Relaxed point defects in NaLiAl3SbTe4 (Pm)

Each is one defect in a periodic cell, named by the atoms that it adds and removes. Nearby atoms may have rearranged, and its site needn't be the most stable one. Unless it was free, the lattice is the bulk crystal's, which may come from another functional.

Na in place of one Te atom (Al24Li8Na9Sb8Te31, charge -1), relaxed in r2SCAN+rVV10:
80
Lattice="0.0167 8.5048 -7.148 0.0167 -8.5048 -7.148 -19.962 0 -0.058" pbc="T T T"
Te -1.472 -0.002 -14.264
Te -16.901 -0.076 -14.067
Li -9.428 0.007 -11.574
Al -13.336 -2.077 -11.469
Al -5.418 -2.134 -11.473
Al -13.375 2.124 -11.485
Al -5.338 2.128 -11.525
Al -17.406 0.243 -11.371
Na -0.845 -0.169 -11.084
Te -18.473 -2.288 -10.941
Te -6.751 0.028 -10.711
Te -10.867 2.127 -10.659
Te -6.752 4.229 -10.717
Sb -14.634 -4.248 -10.606
Te -10.829 -2.134 -10.648
Sb -14.724 0.008 -10.618
Te -2.906 2.128 -10.608
Sb -14.725 4.241 -10.627
Te -3.027 -2.195 -10.519
Na -16.516 -6.38 -8.904
Na -18.449 2.122 -8.949
Al -10.759 -6.379 -8.022
Li -6.718 -4.241 -7.974
Al -10.725 -2.121 -8.032
Al -14.484 0.012 -7.967
Li -6.683 0.029 -7.961
Al -10.765 2.127 -8.044
Al -2.845 2.125 -7.999
Al -14.483 4.239 -7.974
Li -6.684 4.223 -7.965
Al -10.724 6.372 -8.033
Al -2.885 -6.38 -7.932
Al -14.498 -4.175 -7.868
Na -18.95 -2.224 -7.901
Al -2.908 -2.117 -7.915
Al -2.908 6.371 -7.915
Na -18.95 6.474 -7.898
Te -1.381 -0.003 -7.322
Te -1.385 4.255 -7.325
Te -9.397 -4.256 -7.181
Te -16.968 0.022 -7.215
Te -9.373 0.015 -7.219
Te -16.967 4.223 -7.219
Te -9.372 4.237 -7.219
Te -1.491 -4.252 -7.118
Sb -13.222 -6.378 -7.037
Te -5.325 -6.377 -7.002
Sb -13.161 -2.083 -7.001
Te -5.331 -2.115 -6.954
Sb -13.199 2.127 -7.003
Te -5.246 2.127 -6.973
Sb -13.16 6.33 -7.002
Te -5.332 6.365 -6.954
Te -16.918 -4.183 -6.917
Na -19.034 -6.382 -6.512
Al -17.087 0.044 -4.625
Al -17.088 4.206 -4.627
Li -9.457 0.002 -4.479
Li -9.456 4.253 -4.479
Li -9.446 -4.258 -4.428
Al -13.354 -2.174 -4.321
Al -5.434 -2.115 -4.325
Al -13.3 2.125 -4.319
Al -5.376 2.126 -4.337
Al -17.427 -4.495 -4.221
Na -0.921 -0.005 -4.214
Na -0.919 4.258 -4.215
Na -0.86 -4.083 -3.935
Te -18.547 2.124 -3.881
Te -18.493 -1.963 -3.79
Te -6.812 0.023 -3.574
Te -6.81 4.23 -3.577
Te -10.846 -2.117 -3.501
Sb -14.652 -0.005 -3.455
Te -10.81 2.129 -3.493
Te -3.043 -2.056 -3.371
Te -2.975 2.128 -3.39
Li -6.734 -0.012 -0.824
Al -14.512 -0.079 -0.719
Te -9.414 0.003 -0.03

Na in place of one Te atom (Al24Li8Na9Sb8Te31, charge -3), relaxed in r2SCAN+rVV10:
80
Lattice="0.0167 8.5048 -7.148 0.0167 -8.5048 -7.148 -19.962 0 -0.058" pbc="T T T"
Te -16.863 -0.038 -14.289
Li -9.728 0.01 -12.421
Al -5.717 -2.023 -11.727
Al -16.995 -0.031 -11.706
Al -5.527 2.139 -11.662
Al -13.29 -2.134 -11.516
Na -1.023 -0.04 -11.455
Al -13.316 2.126 -11.494
Te -18.506 -2.156 -11.006
Te -18.463 2.091 -11.008
Te -3.189 -2.209 -10.938
Te -7.054 0.121 -10.893
Te -10.78 -2.068 -10.75
Te -10.811 2.067 -10.74
Te -3.11 2.056 -10.741
Sb -14.581 -4.271 -10.58
Sb -14.566 4.279 -10.563
Sb -14.602 -0.018 -10.55
Al -3.054 -2.1 -8.279
Al -10.689 -2.078 -8.118
Li -6.74 0.212 -8.11
Al -10.738 2.093 -8.105
Al -2.799 2.124 -8.144
Li -6.855 4.263 -8.145
Al -2.825 -6.247 -7.976
Li -6.779 -4.133 -8.013
Al -14.436 -4.267 -7.891
Na -18.988 -2.192 -7.928
Al -14.45 -0.022 -7.862
Na -18.789 1.884 -7.945
Al -14.441 4.28 -7.868
Na -19.039 6.403 -7.758
Na -19.01 -6.399 -7.712
Te -0.975 3.898 -7.663
Al -10.463 -6.599 -7.627
Al -10.358 6.654 -7.614
Te -1.52 -0.101 -7.466
Te -1.541 -4.066 -7.291
Te -5.321 -6.311 -7.153
Te -9.401 -4.109 -7.202
Te -9.383 0.022 -7.242
Te -9.404 4.088 -7.195
Al -3.187 6.057 -7.245
Te -16.924 -4.278 -7.095
Te -5.371 -1.982 -7.112
Te -5.205 2.333 -7.103
Te -16.931 4.185 -7.121
Te -6.009 6.616 -7.146
Sb -13.121 -6.371 -7
Sb -13.109 -2.138 -7.006
Te -16.902 -0.16 -7.017
Sb -13.157 2.119 -7.002
Sb -13.061 6.356 -7.015
Na -1.054 4.159 -4.6
Al -17.013 -4.25 -4.502
Li -9.591 -4.153 -4.483
Li -9.604 0.021 -4.512
Al -5.465 2.25 -4.482
Li -9.565 4.143 -4.478
Al -17.029 4.194 -4.527
Al -5.409 -2.126 -4.444
Al -17.015 -0.015 -4.429
Al -13.164 -2.124 -4.288
Al -13.2 2.116 -4.289
Na -1.174 -0.226 -4.24
Na -1.077 -4.201 -3.946
Te -6.891 -4.224 -3.756
Te -18.485 -2.14 -3.717
Te -6.818 0.074 -3.731
Te -18.501 2.101 -3.725
Te -6.9 4.287 -3.626
Te -3.07 2.087 -3.465
Sb -14.559 -0.012 -3.422
Te -10.778 -2.07 -3.26
Te -10.817 2.093 -3.26
Te -3.241 -2.2 -3.089
Li -4.631 -0.098 -1.81
Na -7.985 0.259 -0.804
Al -14.394 -0.027 -0.729
Te -1.468 0.142 -0.219

Na in place of one Te atom (Al24Li8Na9Sb8Te31, charge +2, atomic moments summing to 0.3 μB), relaxed in r2SCAN+rVV10:
80
Lattice="0.0167 8.5048 -7.148 0.0167 -8.5048 -7.148 -19.962 0 -0.058" pbc="T T T"
Te -16.915 0.012 -14.259
Al -17.03 0.008 -11.672
Al -5.374 -2.166 -11.63
Al -5.384 2.161 -11.637
Al -13.334 -2.119 -11.448
Al -13.324 2.151 -11.424
Na -0.948 0.004 -11.35
Te -6.815 -0.005 -11.066
Te -18.476 -2.114 -10.922
Te -18.468 2.135 -10.924
Te -10.83 -2.162 -10.684
Te -10.806 2.182 -10.711
Sb -14.628 -4.261 -10.581
Te -3.003 -2.148 -10.647
Sb -14.62 0.015 -10.554
Te -3.013 2.149 -10.647
Sb -14.582 4.296 -10.526
Li -9.385 0.002 -10.228
Al -11.338 5.204 -8.435
Al -11.128 -5.749 -8.219
Li -6.7 -0.002 -8.229
Li -6.647 4.208 -8.151
Li -6.674 -4.231 -8.125
Al -10.795 -2.083 -8.072
Al -10.792 2.251 -8.081
Al -2.869 -6.27 -8.019
Al -2.96 -2.102 -8.042
Al -2.954 2.097 -8.042
Al -2.844 6.27 -8.025
Al -14.559 -4.22 -7.915
Na -19.001 -2.105 -7.855
Al -14.525 0.032 -7.881
Na -19.011 2.081 -7.864
Al -14.54 4.321 -7.837
Na -18.992 -6.365 -7.741
Na -18.98 6.394 -7.736
Te -1.471 -4.187 -7.257
Te -9.394 0.039 -7.327
Te -1.505 -0.006 -7.299
Te -1.453 4.181 -7.278
Te -9.36 -4.187 -7.227
Te -9.246 4.205 -7.201
Te -5.312 -6.367 -7.126
Te -16.983 -4.221 -7.06
Te -5.379 -2.095 -7.081
Te -16.975 -0.005 -7.072
Te -5.368 2.084 -7.077
Te -17.017 4.205 -7.096
Te -5.278 6.323 -7.118
Sb -13.286 -6.385 -6.965
Sb -13.217 -2.115 -7.031
Sb -13.209 2.169 -7.007
Sb -13.166 6.424 -6.957
Li -9.391 0.015 -4.569
Al -17.032 -4.224 -4.469
Li -9.504 -4.176 -4.499
Al -5.504 -2.156 -4.464
Al -17.077 0.002 -4.485
Al -5.499 2.154 -4.461
Al -17.079 4.239 -4.516
Li -9.473 4.244 -4.5
Al -13.279 -2.122 -4.364
Al -13.338 2.123 -4.342
Na -0.953 -0.001 -4.212
Na -0.921 4.23 -4.158
Na -0.919 -4.229 -4.139
Te -6.86 -4.281 -3.715
Te -18.49 -2.121 -3.692
Te -18.491 2.126 -3.689
Te -6.845 4.28 -3.691
Te -6.842 0 -3.567
Te -3.087 -2.098 -3.491
Te -10.799 -2.034 -3.488
Sb -14.621 -0.013 -3.466
Te -10.817 2.1 -3.495
Te -3.084 2.099 -3.486
Li -4.536 -0.007 -1.998
Al -14.512 -0.034 -0.812
Na -7.546 -0.092 -0.234
Te -1.531 0.006 -0.189

Na in place of one Sb atom (Al24Li8Na9Sb7Te32, charge +2), relaxed in r2SCAN+rVV10:
80
Lattice="0.0167 8.5048 -7.148 0.0167 -8.5048 -7.148 -19.962 0 -0.058" pbc="T T T"
Al -16.393 0.401 -11.858
Al -12.875 -2.663 -11.775
Al -5.372 -2.03 -11.621
Li -9.391 0.082 -11.649
Al -13.895 1.676 -11.566
Al -5.356 2.223 -11.607
Na -0.882 0.101 -11.389
Te -18.312 2.191 -11.122
Te -18.012 -1.781 -10.99
Te -6.744 -4.158 -10.819
Te -6.746 0.101 -10.834
Te -10.62 -2.198 -10.727
Te -2.959 -2.013 -10.675
Te -11.302 1.857 -10.725
Te -2.955 2.212 -10.65
Sb -14.637 4.12 -10.673
Sb -14.547 -4.302 -10.589
Na -15.715 -1.724 -9.039
Al -10.747 1.98 -8.182
Al -10.628 6.262 -8.155
Al -2.902 -6.275 -8.079
Li -6.652 -4.19 -8.085
Al -10.615 -2.252 -8.079
Al -2.908 -2.003 -8.078
Li -6.633 0.068 -8.11
Al -2.907 2.244 -8.056
Na -19.089 2.292 -8.105
Li -6.625 4.306 -8.134
Al -2.918 6.478 -8.074
Al -10.633 -6.491 -8.002
Al -14.571 4.182 -8.006
Al -14.463 -4.407 -7.876
Na -19.086 -1.939 -7.931
Na -19.031 6.547 -7.804
Na -19.025 -6.271 -7.655
Te -1.44 -4.134 -7.369
Te -9.341 4.089 -7.394
Te -16.83 -8.386 -7.28
Te -9.348 -0.079 -7.328
Te -1.438 0.12 -7.312
Te -1.453 4.366 -7.302
Te -9.325 -4.359 -7.176
Te -16.934 -4.06 -7.183
Te -16.994 4.346 -7.171
Sb -13.13 6.287 -7.208
Te -9.323 8.366 -7.232
Te -5.293 -6.301 -7.082
Sb -13.089 -2.259 -7.093
Te -5.305 -2.053 -7.091
Te -16.894 0.259 -7.078
Te -5.307 2.195 -7.08
Te -5.318 6.444 -7.093
Sb -13.126 -6.493 -7.026
Sb -13.084 2.234 -6.968
Al -14.366 0.014 -6.608
Al -17.06 -4.064 -4.558
Li -9.368 -0.049 -4.59
Li -9.304 4.113 -4.642
Al -16.987 4.365 -4.587
Al -5.429 -2.049 -4.466
Al -17.09 0.121 -4.467
Al -5.408 2.21 -4.458
Li -9.536 -4.564 -4.413
Al -13.162 -2.377 -4.403
Na -1.005 -4.138 -4.285
Al -13.147 2.104 -4.307
Na -0.983 0.106 -4.212
Na -0.965 4.315 -4.192
Te -18.502 -1.991 -3.763
Te -6.804 -4.192 -3.708
Te -6.788 0.085 -3.681
Te -10.701 -2.222 -3.621
Sb -14.526 -0.124 -3.633
Te -18.378 2.289 -3.643
Te -3.029 -2.035 -3.518
Te -10.713 2.056 -3.475
Te -3.01 2.216 -3.52
Al -14.424 -0.025 -0.917
Li -6.662 0.075 -0.947
Te -1.478 0.098 -0.181

Na in place of one Sb atom (Al24Li8Na9Sb7Te32, charge +4), relaxed in r2SCAN+rVV10:
80
Lattice="0.0167 8.5048 -7.148 0.0167 -8.5048 -7.148 -19.962 0 -0.058" pbc="T T T"
Te -1.392 0.048 -14.166
Al -17.835 0.005 -12.34
Al -12.86 -2.729 -11.818
Li -9.195 0.001 -11.826
Al -12.876 2.568 -11.765
Al -5.431 -2.094 -11.496
Al -5.44 2.174 -11.487
Te -18.395 -2.12 -10.963
Na -1.137 0.057 -10.957
Te -18.346 2.102 -10.954
Sb -14.624 -4.313 -10.709
Te -6.763 -4.228 -10.693
Te -10.741 -1.973 -10.701
Te -6.769 0.036 -10.682
Te -10.659 2.034 -10.704
Sb -14.632 4.163 -10.71
Te -3.036 -2.155 -10.575
Te -3.057 2.235 -10.537
Na -15.92 -1.809 -9.195
Al -10.572 -6.413 -8.183
Al -10.599 6.341 -8.209
Na -19.294 6.393 -8.184
Na -19.254 -6.297 -8.126
Al -10.612 -2.169 -8.071
Al -10.551 2.135 -8.068
Al -14.467 -4.408 -8.005
Li -6.568 -4.202 -7.985
Al -2.922 -2.103 -7.999
Li -6.568 0.016 -7.971
Al -2.948 2.217 -7.96
Al -14.54 4.176 -8.035
Li -6.554 4.265 -8.011
Al -2.897 -6.348 -7.855
Al -2.902 6.447 -7.859
Na -19.142 2.246 -7.737
Te -16.973 -4.299 -7.365
Te -1.425 0.06 -7.396
Te -9.319 -4.297 -7.263
Na -19.097 -2.018 -7.325
Te -9.321 -0.033 -7.263
Te -9.281 4.275 -7.26
Te -17 4.422 -7.336
Sb -13.069 -6.481 -7.184
Te -1.431 -4.19 -7.223
Te -16.818 0.24 -7.208
Te -1.469 4.294 -7.152
Sb -13.106 6.273 -7.238
Sb -13.104 -2.297 -7.112
Sb -13.022 2.229 -7.084
Te -5.32 6.418 -6.959
Te -5.312 -6.351 -6.947
Te -5.263 -2.094 -6.926
Te -5.299 2.152 -6.916
Al -14.297 0.004 -6.846
Al -17.039 -4.287 -4.772
Al -17.063 4.233 -4.775
Al -17.024 0.007 -4.59
Li -9.29 -4.282 -4.536
Li -9.279 0.008 -4.529
Li -9.3 4.362 -4.522
Al -13.205 -2.241 -4.406
Na -1.13 0.051 -4.365
Al -13.153 2.112 -4.403
Al -5.335 -2.082 -4.307
Al -5.373 2.164 -4.296
Na -1.047 -4.256 -4.179
Na -1.053 4.26 -4.097
Te -18.444 -2.156 -4.029
Te -18.469 2.137 -3.978
Te -10.731 -2.146 -3.664
Te -6.771 -4.181 -3.566
Sb -14.533 -0.047 -3.571
Te -6.74 0.028 -3.567
Te -10.694 2.179 -3.637
Te -2.946 -2.079 -3.306
Te -2.988 2.122 -3.298
Li -6.59 0.033 -0.874
Al -14.493 -0.086 -0.813
Te -17.068 0.038 -0.439
Te -9.328 -0.043 -0.201

Na in place of one Sb atom (Al24Li8Na9Sb7Te32, charge -2), loosely relaxed in r2SCAN+rVV10:
80
Lattice="0.0167 8.5048 -7.148 0.0167 -8.5048 -7.148 -19.962 0 -0.058" pbc="T T T"
Al -16.474 0.48 -11.742
Al -5.378 -2.096 -11.624
Li -9.538 0.037 -11.603
Al -5.361 2.155 -11.624
Al -13.182 -1.773 -11.485
Na -0.789 0.074 -11.421
Te -18.486 2.286 -11.159
Te -18.256 -1.911 -10.993
Te -6.755 0.038 -10.86
Sb -14.419 -4.128 -10.657
Te -10.661 -2.253 -10.7
Te -2.953 -2.033 -10.701
Te -2.945 2.191 -10.689
Sb -14.552 3.913 -10.664
Al -14.065 0.565 -10.596
Te -11.38 1.821 -10.611
Na -15.849 -1.836 -9.201
Al -2.887 -6.325 -8.109
Li -6.763 -4.256 -8.077
Al -10.698 -2.174 -8.084
Al -2.904 -2.06 -8.096
Li -6.728 0.015 -8.109
Al -10.752 2.06 -8.108
Al -2.889 2.191 -8.083
Na -18.867 2.267 -8.08
Li -6.684 4.264 -8.143
Al -10.724 6.338 -8.105
Al -2.901 6.428 -8.089
Al -10.782 -6.426 -8.045
Al -14.307 -4.31 -7.956
Al -14.231 0.305 -8.006
Al -14.432 4.336 -8.023
Na -18.829 6.537 -7.88
Na -18.928 -1.943 -7.822
Na -18.829 -6.235 -7.724
Te -1.448 -4.186 -7.369
Te -9.318 4.194 -7.375
Te -9.344 -0.034 -7.254
Te -1.458 0.062 -7.319
Te -1.446 4.316 -7.323
Te -16.804 -8.375 -7.174
Te -9.378 -4.312 -7.191
Te -16.799 0.239 -7.152
Te -5.289 -6.365 -7.116
Te -16.825 -4.067 -7.144
Te -5.319 -2.114 -7.122
Sb -13.153 -2.042 -7.076
Te -5.303 2.14 -7.114
Te -16.894 4.361 -7.135
Sb -13.136 6.434 -7.055
Te -5.312 6.397 -7.111
Sb -13.127 -6.38 -6.875
Sb -13.065 2.337 -6.877
Al -16.925 0.126 -4.558
Li -9.419 4.146 -4.64
Li -9.741 -4.61 -4.453
Al -16.945 -4.072 -4.509
Al -5.429 -2.12 -4.484
Li -9.471 -0.114 -4.535
Al -5.387 2.151 -4.479
Al -16.904 4.377 -4.546
Al -13.323 -2.358 -4.396
Na -0.9 -4.128 -4.257
Al -13.203 2.127 -4.271
Na -0.862 0.128 -4.185
Na -0.757 4.376 -4.168
Te -18.473 -1.952 -3.864
Te -6.821 -4.257 -3.741
Te -6.772 0.025 -3.697
Te -18.345 2.25 -3.727
Te -6.764 4.274 -3.697
Te -10.8 -2.263 -3.578
Te -2.967 2.244 -3.563
Te -3.013 -2.037 -3.545
Sb -14.498 -0.085 -3.518
Te -10.704 2.048 -3.507
Li -6.762 0.018 -0.934
Al -14.356 0.103 -0.867
Te -1.459 0.05 -0.227
Te -9.382 -0.048 -0.084

Na in place of one Sb atom (Al24Li8Na9Sb7Te32, charge -4), loosely relaxed in r2SCAN+rVV10:
80
Lattice="0.0167 8.5048 -7.148 0.0167 -8.5048 -7.148 -19.962 0 -0.058" pbc="T T T"
Te -16.739 0 -13.942
Al -5.379 -2.119 -11.613
Li -9.536 -0.006 -11.638
Al -5.392 2.121 -11.618
Na -0.664 -0.034 -11.414
Al -15.763 0.203 -11.297
Al -13.617 -1.356 -11.156
Al -13.534 1.561 -11.211
Te -18.525 2.217 -11.078
Te -6.781 -0.002 -10.851
Te -18.628 -2.329 -10.835
Sb -14.464 -4.123 -10.66
Te -10.929 -2.08 -10.656
Te -2.957 -2.131 -10.717
Te -10.857 2.123 -10.664
Te -2.968 2.087 -10.718
Sb -14.485 4.149 -10.607
Na -16.153 -2.071 -9.145
Al -14.336 0.242 -8.88
Al -10.77 -6.377 -8.054
Al -2.914 -6.381 -8.076
Li -6.779 -4.253 -8.096
Al -10.792 -2.087 -8.068
Al -2.907 -2.132 -8.108
Li -6.768 0.006 -8.094
Al -10.752 2.145 -8.066
Al -2.912 2.137 -8.11
Na -18.819 2.151 -8.071
Li -6.767 4.272 -8.096
Al -10.826 6.397 -8.058
Al -2.899 6.374 -8.096
Al -14.254 -4.299 -7.943
Al -14.367 4.318 -7.91
Na -18.63 6.484 -7.892
Na -18.729 -6.446 -7.662
Na -18.948 -2.107 -7.616
Te -1.469 4.25 -7.351
Te -1.516 -4.258 -7.29
Te -9.384 -4.228 -7.259
Te -1.502 0.008 -7.325
Te -9.368 4.287 -7.264
Te -9.351 0.019 -7.227
Te -16.82 0.109 -7.198
Te -5.338 -6.382 -7.112
Te -16.787 -4.253 -7.095
Te -5.333 -2.124 -7.133
Sb -13.251 -1.945 -7.129
Sb -13.193 2.069 -7.084
Te -5.333 2.139 -7.123
Te -16.867 4.225 -7.054
Te -5.314 6.382 -7.109
Sb -13.119 -6.426 -6.893
Sb -13.164 6.437 -6.867
Al -16.934 0.019 -4.628
Al -16.955 -4.285 -4.475
Li -9.559 -4.278 -4.524
Al -13.324 -2.173 -4.45
Al -5.403 -2.131 -4.494
Li -9.496 0.008 -4.514
Al -5.421 2.144 -4.484
Li -9.594 4.35 -4.531
Al -13.302 2.161 -4.413
Al -17.007 4.248 -4.445
Na -0.81 0.024 -4.203
Na -0.822 4.161 -4.189
Na -0.82 -4.25 -4.134
Te -18.422 -2.086 -3.87
Te -6.792 -4.249 -3.71
Te -6.774 -0.001 -3.707
Te -18.397 2.048 -3.696
Te -6.807 4.267 -3.712
Te -2.99 -2.124 -3.56
Te -10.816 -2.11 -3.539
Sb -14.549 -0.002 -3.466
Te -10.787 2.145 -3.533
Te -3.014 2.115 -3.54
Li -6.775 -0.009 -0.947
Al -14.455 0.002 -0.787
Te -1.479 -0.004 -0.218
Te -9.375 -0.002 -0.11

Na in place of one Sb atom (Al24Li8Na9Sb7Te32, charge +1, atomic moments summing to 0.4 μB), relaxed in r2SCAN+rVV10:
80
Lattice="0.0167 8.5048 -7.148 0.0167 -8.5048 -7.148 -19.962 0 -0.058" pbc="T T T"
Al -16.467 0.386 -11.897
Al -5.366 -2.051 -11.615
Al -13.197 -1.842 -11.579
Li -9.401 -0.011 -11.591
Al -13.86 1.419 -11.57
Al -5.346 2.207 -11.605
Na -0.849 0.073 -11.402
Te -18.356 2.195 -11.133
Te -18.031 -1.797 -10.985
Te -10.725 -2.241 -10.75
Te -6.725 0.084 -10.826
Sb -14.456 -4.14 -10.657
Te -2.947 -2.036 -10.675
Te -11.248 1.863 -10.746
Te -2.938 2.192 -10.656
Sb -14.593 3.997 -10.672
Na -15.603 -1.616 -9.144
Al -10.74 1.989 -8.191
Al -2.896 -6.292 -8.086
Li -6.684 -4.207 -8.084
Al -10.637 -2.208 -8.139
Al -2.904 -2.027 -8.076
Li -6.666 0.058 -8.096
Al -2.901 2.221 -8.057
Na -19.068 2.272 -8.082
Li -6.654 4.302 -8.122
Al -10.68 6.281 -8.1
Al -2.915 6.461 -8.076
Al -10.667 -6.475 -7.984
Al -14.468 -4.404 -7.961
Al -14.553 4.2 -7.995
Na -19.038 -1.953 -7.919
Na -18.99 6.503 -7.822
Na -18.972 -6.279 -7.663
Te -1.433 -4.154 -7.373
Te -9.35 4.105 -7.386
Te -9.356 -0.067 -7.298
Te -1.442 0.095 -7.302
Te -1.459 4.35 -7.297
Te -9.349 -4.323 -7.197
Te -16.921 -4.061 -7.191
Te -9.341 8.387 -7.204
Te -5.287 -6.313 -7.085
Sb -13.088 -2.283 -7.078
Te -5.306 -2.067 -7.095
Te -16.883 0.233 -7.093
Te -5.307 2.186 -7.087
Te -16.986 4.313 -7.149
Sb -13.155 6.302 -7.127
Te -5.315 6.438 -7.092
Sb -13.169 -6.514 -7.038
Sb -13.08 2.224 -6.986
Al -14.345 -0.005 -6.589
Al -17.006 -4.102 -4.567
Li -9.396 -0.075 -4.557
Li -9.376 4.129 -4.634
Al -16.924 4.354 -4.555
Al -5.42 -2.065 -4.467
Al -17.068 0.113 -4.478
Al -5.413 2.199 -4.46
Li -9.55 -4.527 -4.436
Al -13.201 -2.416 -4.39
Na -0.962 -4.152 -4.282
Al -13.127 2.217 -4.33
Na -0.957 0.099 -4.188
Na -0.909 4.307 -4.177
Te -18.466 -2.019 -3.775
Te -6.795 -4.206 -3.707
Sb -14.504 -0.074 -3.676
Te -6.782 0.066 -3.678
Te -18.372 2.276 -3.657
Te -6.775 4.334 -3.684
Te -10.744 -2.226 -3.575
Te -3.015 -2.055 -3.523
Te -10.704 2.039 -3.46
Te -3.005 2.213 -3.53
Al -14.392 -0.077 -0.971
Li -6.695 0.066 -0.933
Te -16.838 0.09 -0.173
Te -1.466 0.081 -0.197

Na in place of one Sb atom (Al24Li8Na9Sb7Te32, charge +3, atomic moments summing to 0.2 μB), relaxed in r2SCAN+rVV10:
80
Lattice="0.0167 8.5048 -7.148 0.0167 -8.5048 -7.148 -19.962 0 -0.058" pbc="T T T"
Al -17.234 -0.004 -12.073
Al -13.154 -2.248 -11.705
Li -9.25 -0.008 -11.713
Al -13.109 2.22 -11.689
Al -5.385 -2.078 -11.53
Al -5.389 2.178 -11.528
Na -0.995 0.047 -11.177
Te -18.324 -2.104 -10.917
Te -18.303 2.08 -10.947
Sb -14.569 -4.276 -10.692
Te -6.747 -4.199 -10.733
Te -10.783 -2.067 -10.739
Te -6.732 0.05 -10.721
Te -10.757 2.061 -10.727
Sb -14.607 4.133 -10.674
Te -2.985 -2.108 -10.594
Te -2.999 2.178 -10.566
Na -15.771 -1.725 -9.264
Al -10.604 -6.419 -8.117
Al -10.649 -2.15 -8.115
Al -10.608 2.11 -8.1
Al -10.638 6.348 -8.137
Al -2.928 -6.359 -7.958
Na -19.182 -6.33 -7.968
Al -14.474 -4.399 -7.987
Li -6.626 -4.199 -8.013
Al -2.92 -2.094 -8.009
Li -6.618 0.031 -8.005
Al -2.939 2.192 -7.98
Al -14.554 4.198 -7.993
Li -6.617 4.285 -8.025
Na -19.192 6.409 -8.035
Al -2.928 6.437 -7.951
Na -19.15 2.23 -7.807
Na -19.114 -2.07 -7.49
Te -16.961 -4.267 -7.301
Te -9.348 -4.272 -7.265
Te -1.465 -4.214 -7.252
Te -9.348 -0.033 -7.267
Te -1.452 0.052 -7.311
Te -9.322 4.241 -7.269
Te -17.009 4.353 -7.255
Te -1.468 -8.464 -7.157
Sb -13.107 -6.498 -7.173
Te -16.884 0.191 -7.219
Te -1.482 4.3 -7.206
Sb -13.146 6.313 -7.203
Sb -13.113 -2.284 -7.104
Sb -13.056 2.22 -7.084
Te -5.325 -6.335 -6.995
Te -5.293 -2.083 -6.986
Te -5.318 2.165 -6.979
Te -5.328 6.421 -6.997
Al -14.358 0.005 -6.801
Al -17.01 -4.274 -4.701
Al -17.015 4.223 -4.679
Al -17.045 -0.004 -4.6
Li -9.309 -4.263 -4.534
Li -9.303 -0.01 -4.526
Li -9.312 4.284 -4.535
Al -13.18 -2.293 -4.414
Al -5.367 -2.077 -4.366
Al -13.125 2.158 -4.418
Al -5.392 2.177 -4.362
Na -1.032 0.052 -4.258
Na -1.037 -4.234 -4.195
Na -1.014 4.269 -4.137
Te -18.442 -2.159 -3.945
Te -18.433 2.127 -3.862
Sb -14.524 -0.049 -3.659
Te -6.757 -4.198 -3.594
Te -10.736 -2.143 -3.601
Te -6.748 0.042 -3.596
Te -10.693 2.136 -3.575
Te -2.974 -2.076 -3.395
Te -2.999 2.15 -3.4
Al -14.487 -0.079 -0.94
Li -6.638 0.041 -0.885
Te -16.998 0.032 -0.306
Te -9.343 -0.045 -0.125

Na in place of one Sb atom (Al24Li8Na9Sb7Te32, charge -1, atomic moments summing to 0.4 μB), loosely relaxed in r2SCAN+rVV10:
80
Lattice="0.0167 8.5048 -7.148 0.0167 -8.5048 -7.148 -19.962 0 -0.058" pbc="T T T"
Al -16.527 0.362 -11.833
Al -5.378 -2.079 -11.627
Li -9.486 0.057 -11.575
Al -5.362 2.174 -11.625
Al -13.218 -1.815 -11.469
Na -0.834 0.072 -11.435
Te -18.45 2.22 -11.138
Te -18.218 -1.896 -10.99
Te -6.746 0.055 -10.844
Te -10.72 -2.192 -10.673
Te -2.955 -2.038 -10.703
Al -14.105 0.846 -10.681
Te -2.947 2.199 -10.691
Sb -14.442 -4.156 -10.647
Te -11.312 1.879 -10.628
Sb -14.562 3.893 -10.61
Na -15.868 -1.888 -9.148
Al -2.89 -6.311 -8.114
Li -6.75 -4.237 -8.076
Al -2.898 -2.05 -8.101
Li -6.709 0.034 -8.095
Al -14.174 0.276 -8.064
Al -10.698 2.081 -8.114
Al -2.89 2.204 -8.088
Li -6.667 4.296 -8.137
Al -10.717 6.354 -8.052
Al -2.899 6.441 -8.095
Al -10.79 -6.433 -7.967
Al -10.683 -2.174 -8.047
Na -18.915 2.228 -8.05
Al -14.434 4.3 -7.951
Na -18.906 6.483 -7.976
Al -14.319 -4.354 -7.933
Na -18.885 -6.274 -7.789
Na -18.932 -1.934 -7.745
Te -1.431 -4.178 -7.392
Te -16.861 -8.432 -7.257
Te -1.453 0.075 -7.326
Te -9.305 4.216 -7.336
Te -1.44 4.328 -7.329
Te -9.379 -4.311 -7.166
Te -16.839 -4.129 -7.162
Te -9.341 -0.029 -7.229
Te -16.748 0.252 -7.21
Te -16.91 4.35 -7.155
Te -9.354 8.462 -7.2
Te -5.289 -6.34 -7.112
Sb -13.151 -2.078 -7.082
Te -5.31 -2.099 -7.122
Te -5.302 2.167 -7.112
Te -5.306 6.424 -7.111
Sb -13.164 6.452 -7.035
Sb -13.024 2.302 -6.891
Sb -13.17 -6.43 -6.822
Al -16.903 0.105 -4.61
Li -9.431 4.176 -4.598
Al -16.919 4.361 -4.566
Al -16.957 -4.148 -4.535
Al -5.418 -2.097 -4.488
Li -9.461 -0.076 -4.498
Al -5.394 2.173 -4.48
Li -9.649 -4.548 -4.413
Al -13.277 -2.388 -4.398
Na -0.901 -4.154 -4.291
Al -13.177 2.101 -4.281
Na -0.901 0.11 -4.202
Na -0.805 4.359 -4.182
Te -18.439 -1.989 -3.936
Te -18.345 2.22 -3.784
Te -6.805 -4.232 -3.728
Te -6.767 0.043 -3.694
Te -6.772 4.298 -3.691
Te -2.976 2.238 -3.565
Te -10.794 -2.24 -3.532
Te -3.004 -2.051 -3.549
Sb -14.489 -0.114 -3.539
Te -10.716 2.08 -3.44
Li -6.744 0.044 -0.938
Al -14.402 0.09 -0.89
Te -1.452 0.065 -0.244
